Relaxed crystal structures

Rb3Hg2Cl7 (I4/mmm), relaxed in HSEsol:
{"group": "I4/mmm", "cell": {"a": 5.271, "c": 26.048}, "sites": [["Rb", "2a", 0, 0, 0], ["Rb", "4e", 0, 0, 0.1777], ["Hg", "4e", 0, 0, 0.3991], ["Cl", "2b", 0, 0, 0.5], ["Cl", "4e", 0, 0, 0.3017], ["Cl", "8g", 0, 0.5, 0.0953]]}

Rb2PbCl6 (Fm-3m), relaxed in HSEsol:
{"group": "Fm-3m", "cell": {"a": 10.222}, "sites": [["Rb", "8c", 0.25, 0.25, 0.25], ["Pb", "4a", 0, 0, 0], ["Cl", "24e", 0.2451, 0, 0]]}

Rb2PuCl6 (Fm-3m), relaxed in HSEsol:
{"group": "Fm-3m", "cell": {"a": 10.322}, "sites": [["Rb", "8c", 0.25, 0.25, 0.25], ["Pu", "4a", 0, 0, 0], ["Cl", "24e", 0.2478, 0, 0]]}

Rb2PaCl6 (Fm-3m), relaxed in HSEsol:
{"group": "Fm-3m", "cell": {"a": 10.466}, "sites": [["Rb", "8c", 0.25, 0.25, 0.25], ["Pa", "4a", 0, 0, 0], ["Cl", "24e", 0.2501, 0, 0]]}

RbAuCl3 (I4/mmm), relaxed in HSEsol:
{"group": "I4/mmm", "cell": {"a": 7.326, "c": 10.758}, "sites": [["Rb", "4d", 0, 0.5, 0.25], ["Au", "2a", 0, 0, 0], ["Au", "2b", 0, 0, 0.5], ["Cl", "8h", 0.2219, 0.2219, 0], ["Cl", "4e", 0, 0, 0.2876]]}

RbAgCl3 (I4/mmm), relaxed in HSEsol:
{"group": "I4/mmm", "cell": {"a": 7.117, "c": 10.154}, "sites": [["Rb", "4d", 0, 0.5, 0.25], ["Ag", "2a", 0, 0, 0], ["Ag", "2b", 0, 0, 0.5], ["Cl", "8h", 0.2423, 0.2423, 0], ["Cl", "4e", 0, 0, 0.2659]]}

RbLuCl3 (P63/mmc), relaxed in HSEsol:
{"group": "P6_3/mmc", "cell": {"a": 7.388, "c": 5.986}, "sites": [["Rb", "2c", "1/3", "2/3", 0.25], ["Lu", "2a", 0, 0, 0], ["Cl", "6h", 0.83, 0.66, 0.25]]}

Rb3Zr2Cl9 (P63/mmc), relaxed in HSEsol:
{"group": "P6_3/mmc", "cell": {"a": 7.261, "c": 17.618}, "sites": [["Rb", "2b", 0, 0, 0.25], ["Rb", "4f", "1/3", "2/3", 0.0646], ["Zr", "4f", "1/3", "2/3", 0.8329], ["Cl", "6h", 0.4984, -0.0032, 0.25], ["Cl", "12k", 0.8309, 0.6618, 0.0907]]}

RbScCl3 (Pnma), relaxed in HSEsol:
{"group": "Pnma", "cell": {"a": 7.254, "b": 10.262, "c": 7.114}, "sites": [["Rb", "4c", 0.0466, 0.25, 0.9829], ["Sc", "4b", 0, 0, 0.5], ["Cl", "4c", 0.5025, 0.25, 0.0475], ["Cl", "8d", 0.29, 0.0227, 0.7131]]}

RbScCl3 (P63/mmc), relaxed in HSEsol:
{"group": "P6_3/mmc", "cell": {"a": 7.256, "c": 11.595}, "sites": [["Rb", "2a", 0, 0, 0], ["Rb", "2c", "1/3", "2/3", 0.25], ["Sc", "4f", "1/3", "2/3", 0.6294], ["Cl", "6g", 0.5, 0, 0], ["Cl", "6h", 0.8336, 0.6672, 0.25]]}
